Relaxed structures from a DFT study of Ti on Si's site at the Si core of the basal 90° Shockley partial in SiC (P63mc)

They can include metastable forms and reference structures, such as a clean host or a free molecule. Learned potentials proposed many of the starting structures, and made any amorphous part.

The defect in the dipole's cell (C448Si447Ti, charge +1, net moment 1 μB), relaxed in r2SCAN:
896
Lattice="19.5527 -20.1928 -1.5565 17.7566 20.1928 1.5522 0 0 12.3107" pbc="T T T"
Si 8.973 -2.386 -0.184
C 8.888 -5.504 -0.063
C 17.583 -17.96 -0.019
Si 19.377 -17.339 -0.012
C 19.46 -15.448 -0.013
Si 15.955 -14.78 -0.016
Si 21.249 -14.825 -0.013
C 15.978 -12.895 -0.014
C 21.286 -12.923 -0.013
Si 14.214 -12.265 -0.015
Si 19.515 -12.288 -0.013
Si 24.854 -12.314 -0.019
C 14.207 -10.395 -0.014
C 19.52 -10.397 -0.011
C 24.864 -10.402 -0.013
Si 12.431 -9.785 -0.016
Si 17.742 -9.764 -0.011
Si 23.081 -9.764 -0.011
Si 28.432 -9.761 -0.014
C 12.411 -7.913 -0.02
C 17.717 -7.873 -0.009
C 23.068 -7.855 -0.006
C 28.436 -7.826 -0.007
Si 8.882 -7.352 -0.036
Si 14.169 -7.279 -0.012
Si 19.485 -7.245 -0.007
Si 24.847 -7.215 -0.006
Si 30.222 -7.189 -0.009
C 14.128 -5.403 -0.007
C 19.431 -5.355 -0.002
C 24.811 -5.307 0
C 30.236 -5.247 -0.008
Si 10.642 -4.885 -0.018
Si 5.407 -4.814 -0.022
Si 15.871 -4.747 -0.003
Si 21.194 -4.715 -0.002
Si 26.593 -4.651 0.012
Si 32.067 -4.673 -0.01
C 10.652 -3.055 -0.007
C 5.489 -2.927 -0.019
C 15.773 -2.857 0.006
C 21.084 -2.819 0
C 32.135 -2.765 -0.012
C 26.514 -2.738 0.04
Si 13.988 -2.253 0.007
Si 3.788 -2.239 0.009
Si 19.265 -2.204 0.004
Si 24.642 -2.152 0.015
Si 30.347 -2.07 -0.045
C 13.789 -0.365 0.032
C 19.07 -0.318 0.009
C 24.392 -0.266 0.033
C 36.009 -0.3 -0.01
Si 22.568 0.345 0.023
C 4.055 -0.347 0.069
Si 5.934 0.242 0.122
Si 11.994 0.23 0.074
Si 9.408 0.205 1.203
C 8.071 -3.028 1.363
C 8.972 2.096 1.414
C 20.235 -17.98 1.53
C 22.123 -15.467 1.528
C 16.812 -15.427 1.523
Si 23.924 -14.854 1.521
Si 18.592 -14.806 1.525
C 13.331 -12.874 1.524
C 18.626 -12.911 1.526
C 23.955 -12.942 1.522
Si 16.861 -12.277 1.526
Si 22.18 -12.3 1.526
C 11.551 -10.407 1.523
C 16.861 -10.395 1.527
C 22.189 -10.4 1.528
C 27.539 -10.408 1.523
Si 9.773 -9.805 1.521
Si 15.086 -9.771 1.526
Si 20.407 -9.766 1.529
Si 25.759 -9.761 1.527
C 9.764 -7.942 1.51
C 15.061 -7.89 1.526
C 20.385 -7.867 1.532
C 25.755 -7.836 1.533
Si 11.528 -7.322 1.525
Si 16.822 -7.256 1.53
Si 22.16 -7.236 1.533
Si 27.54 -7.19 1.536
C 6.255 -5.458 1.515
C 11.507 -5.462 1.53
C 16.769 -5.371 1.535
C 22.109 -5.341 1.538
C 27.53 -5.259 1.547
Si 8.027 -4.877 1.457
Si 13.239 -4.785 1.531
Si 18.522 -4.729 1.537
Si 23.879 -4.696 1.54
Si 29.33 -4.6 1.533
C 2.885 -2.872 1.54
C 13.167 -2.894 1.545
C 18.411 -2.836 1.542
C 23.769 -2.798 1.547
C 29.333 -2.603 1.533
Si 6.371 -2.359 1.526
Si 11.395 -2.309 1.528
Si 16.609 -2.217 1.547
Si 21.934 -2.19 1.544
Si 33.106 -2.161 1.522
C 1.345 -0.317 1.547
C 21.718 -0.306 1.545
C 33.363 -0.271 1.497
Si 19.909 0.323 1.548
Si 35.169 0.343 1.521
Ti 29.708 0.386 1.522
C 3.356 2.193 1.549
C 19.744 2.215 1.549
C 30.12 2.36 1.542
Si 5.186 2.795 1.543
Si 10.757 2.758 1.517
Si 21.488 2.857 1.549
Si 31.888 2.925 1.533
C 5.252 4.696 1.535
C 10.692 4.661 1.532
C 16.074 4.712 1.545
C 21.41 4.739 1.548
C 31.94 4.803 1.536
Si 7.06 5.306 1.509
Si 12.474 5.317 1.541
Si 17.844 5.354 1.546
Si 23.161 5.388 1.55
Si 28.44 5.467 1.538
C 7.08 7.229 1.527
C 12.446 7.23 1.542
C 17.802 7.249 1.544
C 23.127 7.269 1.545
C 28.432 7.326 1.537
Si 10.657 7.856 1.539
Si 16.016 7.871 1.544
Si 21.348 7.881 1.544
Si 26.656 7.917 1.542
C 10.657 9.777 1.543
C 16.007 9.767 1.544
C 21.332 9.759 1.542
C 26.646 9.776 1.535
Si 14.229 10.406 1.544
Si 19.56 10.393 1.543
Si 24.868 10.382 1.538
C 24.865 12.248 1.534
C 14.247 12.315 1.547
C 19.571 12.285 1.544
Si 16.038 12.932 1.546
Si 21.347 12.896 1.541
C 16.089 14.828 1.548
C 21.387 14.779 1.542
Si 17.888 15.45 1.548
Si 16.251 17.998 1.549
Si 27.413 -2.099 1.583
C 11.158 -0.42 1.595
C 16.399 -0.331 1.564
Si 3.154 0.301 1.565
Si 14.575 0.286 1.587
Si 25.219 0.409 1.575
C 14.39 2.179 1.553
C 25.006 2.275 1.561
Si 16.161 2.821 1.55
Si 26.704 2.98 1.578
C 26.684 4.833 1.554
C 17.998 17.347 1.553
C 27.173 -0.184 1.682
C 6.746 -0.524 1.758
C 8.278 -0.527 2.471
Si 8.807 -2.357 2.906
Si 8.881 -7.339 3.044
C 8.877 -5.48 3.02
Si 10.616 -4.83 3.05
Si 32.568 0.38 3.034
Si 7.946 2.718 2.972
C 7.958 4.642 3.027
C 17.578 -17.961 3.06
Si 19.373 -17.34 3.066
C 19.456 -15.448 3.064
Si 15.954 -14.78 3.063
Si 21.246 -14.824 3.065
C 15.978 -12.897 3.064
C 21.284 -12.923 3.064
Si 14.212 -12.27 3.065
Si 19.514 -12.289 3.066
Si 24.856 -12.316 3.059
C 14.208 -10.4 3.065
C 19.519 -10.398 3.068
C 24.865 -10.403 3.065
Si 12.433 -9.79 3.062
Si 17.741 -9.766 3.067
Si 23.081 -9.765 3.068
Si 28.432 -9.76 3.064
C 12.417 -7.923 3.058
C 17.716 -7.874 3.069
C 23.068 -7.856 3.072
C 28.436 -7.826 3.073
Si 14.172 -7.28 3.063
Si 19.484 -7.246 3.072
Si 24.847 -7.216 3.073
Si 30.223 -7.19 3.068
C 14.131 -5.404 3.066
C 19.429 -5.356 3.076
C 24.81 -5.309 3.08
C 30.238 -5.251 3.07
Si 5.407 -4.819 3.064
Si 15.871 -4.745 3.074
Si 21.191 -4.718 3.078
Si 32.074 -4.685 3.067
Si 26.591 -4.649 3.091
C 5.494 -2.942 3.072
C 10.574 -2.935 3.058
C 15.77 -2.852 3.083
C 21.076 -2.823 3.083
C 32.154 -2.788 3.064
C 26.508 -2.734 3.111
Si 3.784 -2.249 3.079
Si 13.979 -2.246 3.089
Si 19.26 -2.203 3.083
Si 24.636 -2.161 3.088
Si 30.377 -2.1 3.082
C 3.973 -0.351 3.108
C 13.704 -0.364 3.144
C 19.057 -0.318 3.08
C 24.377 -0.278 3.075
C 30.833 -0.269 3.058
C 36.002 -0.299 3.07
Si 5.768 0.239 3.145
Si 0.508 0.322 3.09
Si 17.254 0.31 3.091
Si 22.546 0.344 3.078
C 6.072 2.13 3.067
C 11.668 2.121 3.088
C 17.081 2.203 3.086
C 22.381 2.233 3.086
C 32.714 2.267 3.068
C 27.547 2.407 3.136
Si 2.492 2.829 3.091
Si 13.459 2.784 3.093
Si 18.836 2.84 3.084
Si 24.11 2.89 3.099
Si 34.495 2.879 3.072
Si 29.295 3.019 3.085
C 13.383 4.683 3.083
C 18.75 4.727 3.083
C 24.053 4.768 3.089
C 29.31 4.864 3.078
Si 9.763 5.279 3.066
Si 15.162 5.336 3.085
Si 20.509 5.368 3.084
Si 25.796 5.436 3.093
Si 31.082 5.449 3.074
C 9.761 7.21 3.076
C 15.125 7.241 3.083
C 20.469 7.256 3.082
C 25.777 7.302 3.082
Si 7.98 7.861 3.07
Si 13.335 7.864 3.083
Si 18.687 7.876 3.082
Si 24 7.897 3.081
Si 29.315 7.925 3.078
C 13.331 9.773 3.083
C 18.674 9.763 3.082
C 23.986 9.764 3.077
Si 11.551 10.425 3.081
Si 16.9 10.4 3.083
Si 22.213 10.386 3.08
C 16.917 12.299 3.083
C 22.217 12.267 3.079
C 11.562 12.357 3.084
Si 18.699 12.917 3.083
Si 23.989 12.867 3.072
Si 13.362 12.959 3.083
C 18.75 14.807 3.085
C 13.4 14.862 3.082
Si 20.537 15.426 3.083
Si 15.215 15.472 3.085
C 15.315 17.372 3.085
Si 18.909 17.979 3.092
Si 11.824 0.221 3.19
Si 27.741 0.581 3.382
Si 8.341 0.213 4.293
Si 29.967 0.531 4.448
C 8.056 -3.007 4.496
C 8.8 2.081 4.503
C 20.233 -17.979 4.603
C 22.123 -15.466 4.602
C 16.807 -15.433 4.601
Si 23.923 -14.852 4.596
Si 18.589 -14.809 4.604
C 13.326 -12.886 4.602
C 18.624 -12.913 4.604
C 23.955 -12.941 4.597
Si 16.859 -12.279 4.604
Si 22.18 -12.299 4.603
C 11.551 -10.406 4.6
C 16.86 -10.397 4.606
C 22.189 -10.399 4.606
C 27.539 -10.41 4.6
Si 9.774 -9.806 4.595
Si 15.085 -9.77 4.603
Si 20.407 -9.765 4.607
Si 25.759 -9.761 4.605
C 9.765 -7.944 4.582
C 15.06 -7.888 4.604
C 20.387 -7.865 4.61
C 25.755 -7.837 4.611
Si 11.527 -7.32 4.588
Si 16.821 -7.255 4.608
Si 22.161 -7.234 4.612
Si 27.538 -7.188 4.616
C 6.255 -5.464 4.596
C 11.505 -5.456 4.582
C 16.768 -5.37 4.613
C 22.112 -5.337 4.617
C 27.523 -5.255 4.629
Si 8.019 -4.868 4.556
Si 13.246 -4.795 4.605
Si 18.521 -4.728 4.616
Si 23.885 -4.691 4.622
Si 29.323 -4.606 4.611
C 2.888 -2.867 4.62
C 13.182 -2.916 4.617
C 18.41 -2.835 4.622
C 23.78 -2.791 4.631
C 29.312 -2.63 4.607
Si 11.415 -2.363 4.628
Si 6.375 -2.3 4.608
Si 16.61 -2.217 4.623
Si 21.932 -2.185 4.623
Si 33.114 -2.166 4.599
C 1.359 -0.318 4.638
C 16.412 -0.331 4.63
C 21.689 -0.302 4.604
C 33.358 -0.273 4.593
Si 14.6 0.288 4.645
Si 19.891 0.323 4.616
Si 35.163 0.342 4.61
Si 25.107 0.372 4.647
C 3.371 2.187 4.633
C 14.405 2.181 4.626
C 19.733 2.216 4.622
C 24.975 2.269 4.645
C 30.125 2.373 4.608
Si 10.688 2.685 4.601
Si 5.206 2.78 4.627
Si 16.169 2.825 4.625
Si 21.476 2.859 4.621
Si 31.891 2.935 4.608
C 10.66 4.621 4.612
C 5.26 4.686 4.615
C 16.079 4.714 4.623
C 21.405 4.742 4.621
C 26.671 4.836 4.641
C 31.939 4.806 4.612
Si 7.068 5.293 4.588
Si 12.457 5.297 4.618
Si 17.847 5.355 4.623
Si 23.153 5.401 4.619
Si 28.433 5.457 4.626
C 7.082 7.221 4.605
C 12.439 7.219 4.619
C 17.804 7.25 4.622
C 23.124 7.277 4.618
C 28.43 7.32 4.619
Si 10.655 7.856 4.615
Si 16.017 7.871 4.621
Si 21.345 7.884 4.62
Si 26.655 7.915 4.62
C 10.657 9.778 4.618
C 16.007 9.767 4.621
C 21.33 9.761 4.619
C 26.645 9.773 4.612
Si 14.23 10.408 4.62
Si 19.559 10.394 4.621
Si 24.869 10.383 4.615
C 14.247 12.318 4.621
C 19.57 12.284 4.621
C 24.866 12.252 4.611
Si 16.038 12.933 4.622
Si 21.346 12.896 4.619
C 16.089 14.829 4.622
C 21.386 14.777 4.62
Si 17.888 15.451 4.624
C 17.997 17.35 4.629
Si 16.248 17.998 4.625
Si 27.369 -2.079 4.672
C 6.595 -0.404 4.687
Si 3.182 0.296 4.665
Si 26.676 2.983 4.673
C 11.028 -0.533 4.839
C 26.904 -0.232 4.809
C 9.485 -0.554 5.514
Si 8.973 -2.386 5.971
C 17.581 -17.963 6.134
Si 19.375 -17.341 6.141
C 19.458 -15.449 6.141
Si 15.946 -14.79 6.139
Si 21.248 -14.826 6.142
C 15.973 -12.902 6.141
C 21.285 -12.924 6.142
Si 14.21 -12.269 6.139
Si 19.515 -12.289 6.142
Si 24.855 -12.314 6.136
C 14.206 -10.398 6.14
C 19.52 -10.398 6.145
C 24.864 -10.403 6.143
Si 12.43 -9.785 6.138
Si 17.742 -9.765 6.144
Si 23.082 -9.762 6.145
Si 28.433 -9.765 6.14
C 12.411 -7.913 6.135
C 17.717 -7.873 6.146
C 23.071 -7.851 6.15
C 28.439 -7.835 6.147
Si 8.882 -7.353 6.119
Si 14.169 -7.279 6.143
Si 19.485 -7.244 6.149
Si 30.229 -7.205 6.137
C 8.888 -5.504 6.092
C 14.128 -5.403 6.148
C 30.251 -5.285 6.132
Si 10.642 -4.886 6.137
Si 5.407 -4.814 6.133
Si 32.074 -4.686 6.14
C 10.652 -3.055 6.148
C 5.488 -2.928 6.136
C 32.152 -2.777 6.132
Si 30.364 -2.111 6.123
C 24.234 -0.276 6.14
C 36.008 -0.302 6.144
C 30.624 -0.217 6.059
Si 32.498 0.378 6.109
C 11.695 2.123 6.144
C 32.698 2.26 6.144
Si 7.957 2.722 6.091
C 7.962 4.645 6.126
Si 9.764 5.283 6.146
Si 7.98 7.861 6.147
Si 24.852 -7.209 6.152
C 19.429 -5.354 6.154
C 24.821 -5.296 6.161
Si 15.871 -4.747 6.153
Si 21.191 -4.714 6.156
Si 26.608 -4.63 6.187
C 15.774 -2.855 6.162
C 21.075 -2.818 6.162
C 26.553 -2.69 6.243
Si 13.989 -2.252 6.163
Si 3.788 -2.24 6.165
Si 19.259 -2.201 6.162
Si 24.63 -2.133 6.185
C 13.791 -0.364 6.188
C 4.055 -0.347 6.225
C 19.058 -0.315 6.167
Si 11.995 0.23 6.229
Si 0.501 0.323 6.163
Si 17.245 0.311 6.175
Si 22.488 0.344 6.15
C 6.103 2.139 6.183
C 17.077 2.203 6.168
C 22.356 2.238 6.16
C 27.52 2.358 6.217
Si 2.489 2.832 6.165
Si 13.472 2.796 6.157
Si 18.834 2.839 6.165
Si 24.071 2.929 6.161
Si 34.486 2.872 6.151
Si 29.271 2.954 6.168
C 13.388 4.69 6.158
C 18.75 4.726 6.163
C 24.037 4.796 6.157
C 29.299 4.822 6.159
Si 15.166 5.339 6.16
Si 20.509 5.368 6.162
Si 25.787 5.447 6.173
Si 31.069 5.431 6.154
C 9.762 7.212 6.153
C 15.127 7.242 6.16
C 20.47 7.257 6.16
C 25.774 7.31 6.161
Si 13.337 7.862 6.157
Si 18.687 7.876 6.161
Si 23.997 7.9 6.159
Si 29.315 7.927 6.155
C 13.333 9.771 6.158
C 18.673 9.763 6.16
C 23.984 9.765 6.155
Si 11.554 10.42 6.156
Si 16.899 10.4 6.16
Si 22.211 10.387 6.158
C 11.566 12.346 6.156
C 16.916 12.299 6.161
C 22.216 12.267 6.157
Si 18.698 12.918 6.16
Si 23.99 12.864 6.152
Si 13.364 12.955 6.16
C 18.749 14.809 6.162
C 13.405 14.857 6.16
Si 20.537 15.429 6.162
Si 15.217 15.47 6.162
C 15.321 17.37 6.162
Si 18.91 17.98 6.172
Si 5.934 0.242 6.277
Si 27.173 0.546 6.521
Si 9.408 0.205 7.358
C 8.07 -3.028 7.518
Si 8.027 -4.877 7.612
C 33.352 -0.276 7.645
Si 25.085 0.53 7.583
C 8.973 2.096 7.569
C 20.234 -17.98 7.684
C 22.123 -15.468 7.683
C 16.812 -15.429 7.677
Si 23.924 -14.854 7.676
Si 18.591 -14.806 7.679
C 13.33 -12.876 7.679
C 18.626 -12.912 7.68
C 23.955 -12.942 7.677
Si 16.861 -12.277 7.679
Si 22.18 -12.299 7.68
C 11.551 -10.405 7.678
C 16.86 -10.396 7.681
C 22.19 -10.398 7.683
C 27.54 -10.411 7.678
Si 9.773 -9.804 7.676
Si 15.085 -9.771 7.68
Si 20.407 -9.765 7.684
Si 25.759 -9.761 7.682
C 9.764 -7.941 7.665
C 15.061 -7.89 7.681
C 20.387 -7.865 7.687
C 25.758 -7.838 7.688
Si 11.528 -7.322 7.68
Si 16.821 -7.255 7.685
Si 22.162 -7.233 7.689
Si 27.544 -7.196 7.689
C 6.255 -5.458 7.67
C 11.507 -5.462 7.685
C 16.769 -5.37 7.691
C 22.111 -5.337 7.694
C 27.55 -5.274 7.699
Si 13.239 -4.784 7.687
Si 18.521 -4.727 7.694
Si 23.882 -4.687 7.697
Si 29.377 -4.659 7.686
C 2.884 -2.872 7.695
C 13.167 -2.894 7.7
C 18.41 -2.833 7.702
C 23.767 -2.792 7.706
C 29.446 -2.761 7.683
Si 6.371 -2.359 7.681
Si 11.396 -2.309 7.683
Si 16.609 -2.216 7.705
Si 21.931 -2.182 7.702
Si 33.11 -2.17 7.677
Si 27.654 -2.104 7.748
C 1.344 -0.318 7.703
C 16.401 -0.33 7.725
C 21.697 -0.299 7.707
Si 3.153 0.301 7.721
Si 14.576 0.286 7.745
Si 19.899 0.325 7.71
Si 35.161 0.34 7.672
Si 29.934 0.403 7.656
C 3.356 2.192 7.704
C 14.391 2.179 7.71
C 19.735 2.217 7.705
C 30.091 2.293 7.696
C 24.92 2.382 7.711
Si 5.186 2.795 7.699
Si 10.758 2.758 7.672
Si 16.163 2.822 7.707
Si 21.477 2.861 7.704
Si 31.867 2.902 7.689
Si 26.666 3.002 7.741
C 5.253 4.696 7.69
C 10.693 4.661 7.688
C 16.076 4.712 7.702
C 21.406 4.743 7.704
C 31.927 4.785 7.691
C 26.671 4.852 7.718
Si 7.06 5.306 7.664
Si 12.475 5.317 7.697
Si 17.846 5.353 7.702
Si 23.153 5.401 7.706
Si 28.432 5.467 7.693
C 7.08 7.229 7.682
C 12.447 7.229 7.697
C 17.804 7.249 7.7
C 23.124 7.278 7.701
C 28.43 7.327 7.692
Si 10.658 7.855 7.693
Si 16.017 7.871 7.7
Si 21.346 7.884 7.7
Si 26.654 7.92 7.697
C 10.659 9.776 7.696
C 16.007 9.767 7.699
C 21.33 9.761 7.697
C 26.645 9.778 7.69
Si 14.229 10.405 7.699
Si 19.559 10.394 7.699
Si 24.867 10.382 7.693
C 24.865 12.248 7.689
C 14.246 12.315 7.7
C 19.57 12.285 7.699
Si 16.037 12.932 7.7
Si 21.346 12.897 7.696
C 16.088 14.828 7.701
C 21.386 14.779 7.697
Si 17.887 15.45 7.702
C 17.998 17.347 7.707
Si 16.25 17.996 7.702
C 11.158 -0.419 7.75
C 6.746 -0.524 7.913
C 28.171 -0.247 7.853
C 8.278 -0.527 8.626
Si 8.807 -2.357 9.061
C 30.812 -0.239 9.146
Si 7.946 2.718 9.127
C 17.581 -17.959 9.214
Si 19.374 -17.339 9.22
C 19.458 -15.447 9.219
Si 15.961 -14.773 9.216
Si 21.247 -14.824 9.219
C 15.982 -12.891 9.219
C 21.284 -12.922 9.219
Si 14.215 -12.267 9.218
Si 19.514 -12.288 9.22
Si 24.857 -12.316 9.214
C 14.209 -10.398 9.219
C 19.52 -10.397 9.222
C 24.866 -10.404 9.22
Si 12.433 -9.789 9.217
Si 17.742 -9.765 9.221
Si 23.083 -9.763 9.222
Si 28.433 -9.764 9.22
C 12.417 -7.923 9.214
C 17.717 -7.873 9.224
C 23.072 -7.851 9.226
C 28.439 -7.834 9.228
Si 8.881 -7.339 9.199
Si 14.172 -7.28 9.218
Si 19.485 -7.244 9.226
Si 24.853 -7.21 9.227
Si 30.229 -7.204 9.231
C 8.877 -5.479 9.175
C 14.131 -5.404 9.221
C 19.43 -5.354 9.232
C 24.823 -5.298 9.23
C 30.254 -5.284 9.239
Si 5.407 -4.819 9.219
Si 10.616 -4.83 9.205
Si 15.871 -4.745 9.23
Si 21.192 -4.714 9.234
Si 32.08 -4.691 9.228
Si 26.611 -4.637 9.223
C 5.494 -2.942 9.227
C 10.574 -2.935 9.213
C 15.769 -2.852 9.24
C 21.078 -2.819 9.241
C 32.171 -2.793 9.231
C 26.562 -2.705 9.216
Si 3.783 -2.249 9.234
Si 13.979 -2.246 9.245
Si 19.263 -2.202 9.242
Si 24.674 -2.131 9.209
Si 30.404 -2.104 9.214
C 35.998 -0.299 9.224
C 24.413 -0.245 9.181
Si 0.505 0.322 9.244
Si 22.567 0.354 9.222
Si 32.563 0.37 9.2
C 6.072 2.13 9.222
C 11.668 2.122 9.244
C 17.083 2.204 9.246
C 22.368 2.239 9.246
C 32.719 2.262 9.219
Si 2.492 2.829 9.245
Si 13.46 2.784 9.248
Si 18.838 2.84 9.245
Si 34.495 2.876 9.224
Si 29.292 3.012 9.227
C 7.958 4.642 9.182
C 13.383 4.683 9.238
C 18.752 4.727 9.242
C 29.308 4.86 9.225
Si 9.763 5.28 9.221
Si 15.163 5.336 9.241
Si 20.511 5.368 9.243
Si 31.08 5.447 9.229
C 9.762 7.21 9.231
C 15.126 7.24 9.239
C 20.47 7.257 9.24
C 25.774 7.314 9.24
Si 7.98 7.86 9.225
Si 13.336 7.862 9.238
Si 18.688 7.876 9.239
Si 23.997 7.901 9.24
Si 29.316 7.927 9.231
C 13.333 9.771 9.239
C 18.673 9.763 9.238
C 23.984 9.766 9.234
Si 11.553 10.421 9.237
Si 16.899 10.4 9.238
Si 22.211 10.388 9.236
C 11.565 12.348 9.24
C 16.915 12.299 9.239
C 22.216 12.268 9.235
Si 18.698 12.917 9.239
Si 23.989 12.867 9.228
Si 13.363 12.955 9.239
C 18.748 14.808 9.241
C 13.403 14.858 9.239
Si 20.536 15.426 9.239
Si 15.216 15.47 9.24
C 15.319 17.37 9.24
Si 18.907 17.979 9.248
C 3.973 -0.351 9.263
C 13.704 -0.364 9.3
C 19.068 -0.317 9.25
Si 5.767 0.239 9.301
Si 11.824 0.221 9.345
Si 17.259 0.311 9.254
C 27.541 2.381 9.274
Si 24.08 2.927 9.258
C 24.042 4.796 9.256
Si 25.788 5.453 9.251
Si 27.88 0.565 9.514
Si 8.341 0.213 10.449
Si 29.979 0.557 10.618
C 9.765 -7.944 10.738
Si 11.527 -7.319 10.744
C 11.505 -5.456 10.738
Si 8.019 -4.868 10.711
C 8.056 -3.007 10.651
C 29.318 -2.619 10.749
C 8.8 2.082 10.658
Si 7.067 5.293 10.744
C 20.234 -17.978 10.759
C 22.123 -15.465 10.757
C 16.814 -15.426 10.756
Si 23.923 -14.852 10.752
Si 18.593 -14.805 10.758
C 13.331 -12.876 10.757
C 18.627 -12.911 10.759
C 23.955 -12.941 10.753
Si 16.863 -12.274 10.759
Si 22.18 -12.299 10.757
C 11.552 -10.406 10.756
C 16.861 -10.393 10.76
C 22.189 -10.399 10.76
C 27.539 -10.41 10.756
Si 9.774 -9.805 10.751
Si 15.086 -9.769 10.758
Si 20.408 -9.764 10.761
Si 25.759 -9.761 10.759
C 15.06 -7.887 10.759
C 20.388 -7.863 10.764
C 25.756 -7.837 10.765
Si 16.821 -7.255 10.763
Si 22.164 -7.231 10.766
Si 27.539 -7.188 10.765
C 6.255 -5.464 10.752
C 16.768 -5.371 10.768
C 22.118 -5.333 10.77
C 27.526 -5.255 10.773
Si 13.246 -4.796 10.761
Si 18.521 -4.729 10.771
Si 23.892 -4.683 10.767
Si 29.327 -4.602 10.76
C 2.887 -2.866 10.775
C 13.181 -2.916 10.772
C 18.41 -2.836 10.778
C 23.801 -2.775 10.764
Si 11.414 -2.363 10.783
Si 6.375 -2.3 10.763
Si 16.61 -2.218 10.779
Si 21.951 -2.184 10.772
Si 33.116 -2.161 10.763
Si 27.375 -2.1 10.798
C 6.594 -0.404 10.842
C 1.358 -0.317 10.793
C 16.413 -0.331 10.788
C 21.753 -0.298 10.778
C 26.896 -0.259 10.835
C 33.361 -0.27 10.756
Si 3.181 0.297 10.82
Si 14.601 0.288 10.801
Si 19.922 0.325 10.783
Si 35.163 0.343 10.766
Si 25.147 0.387 10.768
C 3.37 2.187 10.788
C 14.406 2.181 10.783
C 19.742 2.215 10.785
C 24.984 2.277 10.782
C 30.159 2.406 10.75
Si 10.688 2.685 10.756
Si 5.206 2.78 10.782
Si 16.17 2.825 10.782
Si 21.485 2.856 10.787
Si 26.682 2.994 10.789
Si 31.91 2.951 10.758
C 10.659 4.621 10.767
C 5.26 4.686 10.77
C 16.079 4.714 10.779
C 21.408 4.74 10.784
C 26.675 4.844 10.787
C 31.951 4.819 10.765
Si 12.457 5.297 10.774
Si 17.848 5.355 10.78
Si 23.155 5.4 10.79
Si 28.437 5.464 10.771
C 7.083 7.221 10.76
C 12.439 7.218 10.775
C 17.804 7.25 10.778
C 23.124 7.277 10.782
C 28.431 7.325 10.771
Si 10.656 7.856 10.771
Si 16.017 7.871 10.777
Si 21.346 7.884 10.779
Si 26.655 7.919 10.776
C 10.659 9.777 10.776
C 16.007 9.767 10.777
C 21.33 9.761 10.775
C 26.645 9.776 10.769
Si 14.229 10.408 10.777
Si 19.559 10.394 10.777
Si 24.869 10.384 10.771
C 14.246 12.318 10.779
C 19.57 12.284 10.777
C 24.866 12.253 10.766
Si 16.037 12.933 10.778
Si 21.345 12.896 10.775
C 16.088 14.829 10.78
C 21.386 14.777 10.776
Si 17.887 15.452 10.781
C 17.996 17.35 10.786
Si 16.246 17.997 10.782
C 11.027 -0.533 10.994
C 9.484 -0.554 11.669
C 30.691 -0.206 12.174
Si 7.957 2.722 12.246
Si 0.501 0.324 12.319
Si 17.25 0.31 12.329
Si 32.513 0.395 12.282
Si 27.624 0.549 12.314
C 6.102 2.139 12.338
C 11.695 2.122 12.299
C 17.08 2.202 12.324
C 22.386 2.233 12.326
C 32.712 2.275 12.301
C 27.552 2.388 12.328
Si 2.489 2.833 12.32
Si 13.471 2.796 12.312
Si 18.838 2.838 12.322
Si 24.115 2.89 12.326
Si 34.495 2.879 12.306
Si 29.313 2.99 12.297
C 7.962 4.645 12.281
C 13.387 4.69 12.313
C 18.751 4.725 12.319
C 24.055 4.768 12.325
C 29.313 4.848 12.309
Si 9.763 5.283 12.301
Si 15.165 5.339 12.315
Si 20.51 5.367 12.32
Si 25.796 5.44 12.326
Si 31.084 5.446 12.307
C 9.762 7.212 12.308
C 15.127 7.242 12.315
C 20.469 7.255 12.317
C 25.777 7.305 12.317
Si 7.98 7.861 12.303
Si 13.336 7.863 12.312
Si 18.687 7.876 12.317
Si 24 7.899 12.317
Si 29.317 7.928 12.309
C 13.332 9.771 12.314
C 18.674 9.763 12.316
C 23.986 9.765 12.311
Si 11.553 10.421 12.317
Si 16.899 10.4 12.316
Si 22.213 10.387 12.313
C 11.566 12.347 12.324
C 16.916 12.3 12.317
C 22.216 12.266 12.312
Si 18.699 12.918 12.316
Si 23.99 12.864 12.307
Si 13.364 12.956 12.321
C 18.749 14.809 12.318
C 13.405 14.859 12.325
Si 20.537 15.429 12.317
Si 15.217 15.471 12.321
C 15.321 17.371 12.324
Si 18.91 17.98 12.328
